Relaxed surfaces of Mg5O6Ti2C3Nb2 (P63/mmc)

Miller indices refer to the conventional cell with roughly a = 3.0 Å, c = 45.1 Å. A slab's termination, or an adsorbate's site, needn't be the most stable one. Unless it was free, the lattice is the bulk crystal's, which may come from another functional.

A (10-18) slab (30 C, 50 Mg, 20 Nb, 60 O and 20 Ti atoms), relaxed in r2SCAN with the first 88 atoms held:
180
Lattice="3.0378 0 0 0 49.8679 0 0 0 29.0903" pbc="T T F"
C 0 6.85 11.746
Mg 0 35.875 11.716
C 1.519 0.689 11.78
O 1.519 17.514 11.874
Mg 1.519 38.43 11.938
Nb 1.519 5.271 11.978
C 0 3.584 12.16
Mg 0 16.051 12.16
C 0 28.518 12.16
Mg 0 40.985 12.16
Nb 1.519 26.831 12.342
O 1.519 14.589 12.447
Mg 1.519 43.54 12.382
C 1.519 31.413 12.541
C 0 25.253 12.575
Mg 0 46.096 12.605
Mg 0 13.126 12.733
O 0 34.07 12.81
Ti 1.519 23.891 12.908
Ti 1.519 48.825 12.908
O 1.519 11.664 13.02
O 1.519 36.598 13.02
Nb 0 1.527 13.137
O 0 22.226 13.1
O 0 39.153 13.242
Mg 0 10.201 13.306
Mg 1.519 20.791 13.4
O 1.519 41.707 13.464
O 1.519 8.766 13.605
Nb 1.519 29.465 13.568
O 0 19.328 13.686
O 0 44.262 13.686
Ti 0 7.101 13.797
Ti 0 32.035 13.797
O 1.519 46.79 13.895
Mg 1.519 17.866 13.972
C 1.519 5.739 14.131
Mg 1.519 34.764 14.101
C 0 49.447 14.165
O 0 16.403 14.259
Mg 0 37.32 14.323
Nb 0 4.161 14.363
C 1.519 2.474 14.545
Mg 1.519 14.941 14.545
C 1.519 27.408 14.545
Mg 1.519 39.875 14.545
Nb 0 25.721 14.727
O 0 13.478 14.832
Mg 0 42.43 14.767
C 0 30.303 14.926
C 1.519 24.143 14.96
Mg 1.519 44.985 14.99
Mg 1.519 12.016 15.118
O 1.519 32.96 15.195
Ti 0 22.78 15.293
Ti 0 47.714 15.293
O 0 10.554 15.405
O 0 35.488 15.405
Nb 1.519 0.417 15.522
O 1.519 21.116 15.485
O 1.519 38.042 15.627
Mg 1.519 9.09 15.691
Mg 0 19.681 15.785
O 0 40.597 15.849
O 0 7.656 15.99
Nb 0 28.355 15.953
O 1.519 18.218 16.071
O 1.519 43.152 16.071
Ti 1.519 5.991 16.183
Ti 1.519 30.925 16.183
O 0 45.679 16.28
Mg 0 16.755 16.357
C 0 4.629 16.516
Mg 0 33.654 16.486
C 1.519 48.336 16.55
O 1.519 15.293 16.644
Nb 1.519 3.051 16.748
Mg 1.519 36.21 16.708
C 0 1.364 16.93
Mg 0 13.831 16.93
C 0 26.298 16.93
Mg 0 38.764 16.93
Nb 1.519 24.61 17.112
O 1.519 12.368 17.217
Mg 1.519 41.319 17.152
C 0 23.032 17.345
C 1.519 29.193 17.311
Mg 0 43.875 17.375
C 0 30.533 7.524
Nb 1.519 29.071 7.577
C 0 27.4 7.719
C 1.519 33.653 7.845
Mg 0 43.8 7.92
Ti 1.519 26.071 8.172
O 1.519 42.723 8.192
O 0 24.375 8.418
Nb 1.519 31.767 8.548
Mg 1.519 22.958 8.731
O 0 45.508 8.663
Ti 0 34.257 8.91
O 0 21.485 8.99
Mg 1.519 20.036 9.297
Mg 1.519 36.888 9.347
O 0 18.567 9.534
O 1.519 49.069 9.467
Mg 0 39.427 9.585
C 1.519 29.574 9.723
Mg 1.519 45.883 9.692
Mg 1.519 17.117 9.844
Nb 0 27.939 9.967
Mg 1.519 42.247 9.992
O 0 15.645 10.094
C 0 32.508 10.062
C 1.519 26.361 10.181
Mg 1.519 14.198 10.415
Ti 0 49.488 10.441
Ti 0 24.991 10.504
O 1.519 35.134 10.471
O 0 12.723 10.667
O 0 37.667 10.66
O 1.519 40.199 10.735
O 1.519 23.323 10.775
Nb 1.519 2.553 10.872
Mg 1.519 11.286 10.99
Mg 0 21.881 11.046
Nb 0 30.575 11.142
O 0 42.645 11.149
O 0 9.827 11.265
O 1.519 20.417 11.347
Ti 1.519 33.159 11.365
O 1.519 45.385 11.542
Ti 1.519 8.218 11.617
Mg 0 18.96 11.602
O 0 48.055 11.716
O 0 31.694 17.375
Mg 0 10.922 17.488
Ti 1.519 21.664 17.473
O 1.519 34.365 17.549
O 1.519 9.464 17.743
Ti 1.519 46.59 17.725
O 0 20.055 17.826
O 0 37.105 17.941
Nb 0 49.175 17.949
Mg 0 8.001 18.044
Mg 1.519 18.596 18.1
Nb 1.519 27.329 18.218
O 1.519 6.559 18.316
O 0 17.159 18.423
O 1.519 39.551 18.355
O 0 42.083 18.43
Ti 0 4.891 18.586
Ti 0 30.261 18.649
O 1.519 44.616 18.619
Mg 1.519 15.684 18.675
C 1.519 3.521 18.909
O 0 14.237 18.996
C 0 47.241 19.028
Nb 0 1.943 19.123
Mg 1.519 37.502 19.098
Mg 1.519 12.765 19.246
C 1.519 0.308 19.367
Mg 1.519 33.866 19.398
Mg 0 40.323 19.506
O 0 11.315 19.557
O 1.519 30.681 19.623
Mg 1.519 42.861 19.743
Mg 1.519 9.846 19.793
O 0 8.397 20.1
Ti 0 45.493 20.181
Mg 1.519 6.924 20.359
O 0 34.242 20.427
Nb 1.519 47.983 20.542
O 0 5.507 20.672
Ti 1.519 3.81 20.918
O 1.519 37.027 20.898
Mg 0 35.95 21.17
C 1.519 46.097 21.245
C 0 2.482 21.372
Nb 1.519 0.811 21.513
C 0 49.217 21.567

A (10-17) slab (30 C, 50 Mg, 20 Nb, 60 O and 20 Ti atoms), relaxed in r2SCAN with the first 109 atoms held:
180
Lattice="3.0378 0 0 1.5189 48.8158 0 0 0 30.6169" pbc="T T F"
Mg 3.038 41.868 11.654
O 1.519 21.304 11.799
Mg 1.519 44.431 11.751
Mg 3.038 46.994 11.848
Mg 1.519 12.169 11.866
Ti 3.038 0.919 12.018
Nb 1.519 3.498 12.121
O 3.038 10.751 12.235
Mg 3.038 19.858 12.157
C 3.038 29.416 12.263
Ti 1.519 9.098 12.508
O 1.519 18.411 12.514
Nb 1.519 27.74 12.527
C 1.519 32.327 12.502
O 3.038 34.993 12.641
O 1.519 37.529 12.727
C 3.038 26.175 12.836
O 3.038 40.091 12.824
C 3.038 7.753 12.908
Mg 3.038 16.964 12.872
O 1.519 42.653 12.92
O 3.038 45.216 13.017
O 1.519 47.751 13.103
C 1.519 1.602 13.242
Nb 1.519 6.188 13.217
O 1.519 15.518 13.23
Ti 1.519 24.831 13.236
C 3.038 4.512 13.481
O 3.038 23.178 13.509
Mg 3.038 14.071 13.587
Nb 1.519 30.431 13.623
Ti 3.038 33.009 13.726
O 1.519 12.624 13.945
Mg 1.519 21.759 13.878
Mg 1.519 35.75 13.896
Mg 3.038 38.313 13.993
Mg 1.519 40.876 14.09
O 3.038 20.312 14.236
Mg 3.038 43.438 14.187
Mg 3.038 11.177 14.302
Mg 1.519 46.002 14.284
Ti 3.038 48.743 14.454
Nb 3.038 2.505 14.557
Mg 1.519 18.865 14.593
O 1.519 9.759 14.671
C 1.519 28.424 14.699
Ti 3.038 8.105 14.945
C 3.038 31.334 14.938
O 3.038 17.418 14.951
Nb 3.038 26.748 14.963
O 1.519 34.001 15.077
O 3.038 36.536 15.163
C 1.519 6.761 15.344
Mg 1.519 15.972 15.308
C 1.519 25.183 15.273
O 1.519 39.098 15.26
O 3.038 41.661 15.357
O 1.519 44.223 15.454
O 3.038 46.758 15.54
C 3.038 0.609 15.679
Nb 3.038 5.196 15.653
O 3.038 14.525 15.666
Ti 3.038 23.838 15.672
C 1.519 3.52 15.918
O 1.519 22.185 15.946
Mg 1.519 13.078 16.024
Nb 3.038 29.438 16.059
Ti 1.519 32.017 16.163
Mg 3.038 20.767 16.315
Mg 3.038 34.757 16.332
O 3.038 11.632 16.381
Mg 1.519 37.321 16.43
Mg 3.038 39.883 16.527
Mg 1.519 42.446 16.624
Mg 1.519 10.184 16.738
O 1.519 19.319 16.672
Mg 3.038 45.009 16.721
Ti 1.519 47.75 16.89
Nb 1.519 1.513 16.994
Mg 3.038 17.873 17.03
O 3.038 8.766 17.108
C 3.038 27.431 17.136
Ti 1.519 7.113 17.381
O 1.519 16.426 17.387
Nb 1.519 25.755 17.4
C 1.519 30.342 17.374
O 3.038 33.009 17.514
O 1.519 35.544 17.6
Mg 3.038 14.979 17.745
C 3.038 24.19 17.709
O 3.038 38.106 17.696
C 3.038 5.768 17.78
O 1.519 40.668 17.793
O 3.038 43.231 17.89
O 1.519 45.766 17.976
Nb 1.519 4.203 18.09
O 1.519 13.533 18.103
Ti 1.519 22.846 18.109
C 3.038 48.433 18.115
C 3.038 2.527 18.354
O 3.038 21.193 18.382
Mg 3.038 12.086 18.46
Nb 1.519 28.446 18.496
Ti 3.038 31.024 18.599
O 1.519 10.639 18.818
Mg 1.519 19.774 18.751
Mg 1.519 33.765 18.769
Mg 3.038 36.328 18.866
Mg 1.519 38.891 18.963
C 3.038 31.173 7.557
C 1.519 34.232 7.586
Nb 1.519 29.735 7.667
C 3.038 28.07 7.884
O 3.038 36.905 8.091
Ti 1.519 26.769 8.4
O 1.519 44.768 8.404
Nb 1.519 32.501 8.492
Ti 3.038 35.112 8.463
O 3.038 25.1 8.725
Mg 1.519 37.561 9.047
Mg 1.519 23.691 9.095
Mg 3.038 45.562 9.243
Mg 3.038 40.288 9.281
Mg 1.519 43.139 9.295
O 3.038 22.248 9.416
Mg 1.519 20.803 9.791
C 1.519 30.326 9.795
C 3.038 33.283 9.961
O 3.038 19.358 10.113
Nb 3.038 28.727 10.105
O 1.519 35.883 10.323
O 3.038 38.535 10.321
C 1.519 27.158 10.394
O 1.519 41.056 10.384
Mg 1.519 17.921 10.505
O 3.038 43.551 10.583
O 1.519 46.308 10.721
O 3.038 16.471 10.826
Ti 3.038 25.806 10.781
O 1.519 24.166 11.127
Mg 1.519 15.044 11.212
Nb 3.038 31.4 11.174
Ti 1.519 34.03 11.174
O 3.038 13.587 11.515
Mg 3.038 22.732 11.458
Mg 3.038 36.708 11.456
Mg 1.519 39.276 11.597
Mg 3.038 41.611 19.016
O 3.038 18.356 19.101
Mg 3.038 9.208 19.161
Mg 1.519 44.056 19.174
Nb 3.038 0.534 19.45
Mg 1.519 16.898 19.405
Ti 3.038 46.717 19.437
O 1.519 7.773 19.492
O 3.038 32.475 19.749
Ti 3.038 6.13 19.841
O 3.038 15.471 19.792
O 1.519 37.115 19.799
Mg 1.519 14.021 20.113
C 1.519 4.777 20.224
O 1.519 42.221 20.193
O 3.038 44.87 20.303
Nb 3.038 3.208 20.509
O 3.038 12.583 20.505
C 1.519 47.456 20.644
C 1.519 1.607 20.815
Mg 1.519 11.135 20.827
O 3.038 9.688 21.203
Mg 1.519 8.24 21.525
Mg 3.038 42.995 21.532
O 3.038 6.826 21.896
Ti 1.519 45.527 22.094
Nb 3.038 48.182 22.134
Ti 1.519 5.146 22.223
O 1.519 43.736 22.469
C 3.038 3.836 22.73
Nb 1.519 2.158 22.933
C 3.038 46.425 22.983
C 3.038 0.714 23.051

A (0001) slab (12 C, 20 Mg, 8 Nb, 24 O and 8 Ti atoms), relaxed in r2SCAN:
72
Lattice="3.0378 0 0 0 5.2617 0 0 0 59.9889" pbc="T T F"
Mg 0 5.18 7.682
O 1.519 0.803 8.573
O 0 3.627 8.758
Mg 0 1.872 9.6
Mg 1.519 4.355 9.826
O 0 0.011 11.096
O 1.519 2.63 11.059
Mg 1.519 0.895 12.131
Mg 0 3.504 12.162
O 0 1.766 13.459
O 1.519 4.383 13.462
Ti 0 0.002 14.793
Ti 1.519 2.634 14.796
C 1.519 0.879 15.913
C 0 3.512 15.915
Nb 0 1.757 17.241
Nb 1.519 4.388 17.242
C 0 0.003 18.693
C 1.519 2.633 18.693
Nb 0 1.755 20.149
Nb 1.519 4.386 20.149
C 1.519 0.878 21.478
C 0 3.509 21.478
Ti 0 0.001 22.573
Ti 1.519 2.632 22.573
O 0 1.756 24
O 1.519 4.387 24
Mg 1.519 0.878 25.173
Mg 0 3.509 25.173
O 0 0.001 26.38
O 1.519 2.632 26.38
Mg 0 1.755 27.584
Mg 1.519 4.385 27.584
O 1.519 0.877 28.79
O 0 3.508 28.79
Mg 0 0 29.994
Mg 1.519 2.631 29.994
O 0 1.753 31.199
O 1.519 4.384 31.199
Mg 1.519 0.876 32.405
Mg 0 3.507 32.405
O 1.519 2.629 33.609
O 0 5.26 33.609
Mg 0 1.753 34.816
Mg 1.519 4.383 34.816
O 1.519 0.874 35.989
O 0 3.505 35.989
Ti 1.519 2.63 37.416
Ti 0 5.261 37.416
C 0 1.753 38.511
C 1.519 4.383 38.511
Nb 1.519 0.876 39.84
Nb 0 3.507 39.84
C 1.519 2.628 41.296
C 0 5.259 41.296
Nb 1.519 0.874 42.747
Nb 0 3.504 42.747
C 0 1.752 44.076
C 1.519 4.381 44.074
Ti 1.519 2.629 45.196
Ti 0 5.259 45.193
O 1.519 0.865 46.529
O 0 3.51 46.527
Mg 1.519 4.388 47.827
Mg 0 1.735 47.858
O 0 0.001 48.93
O 1.519 2.62 48.893
Mg 0 3.538 50.163
Mg 1.519 0.758 50.389
O 1.519 4.266 51.23
O 0 1.828 51.415
Mg 1.519 2.712 52.306
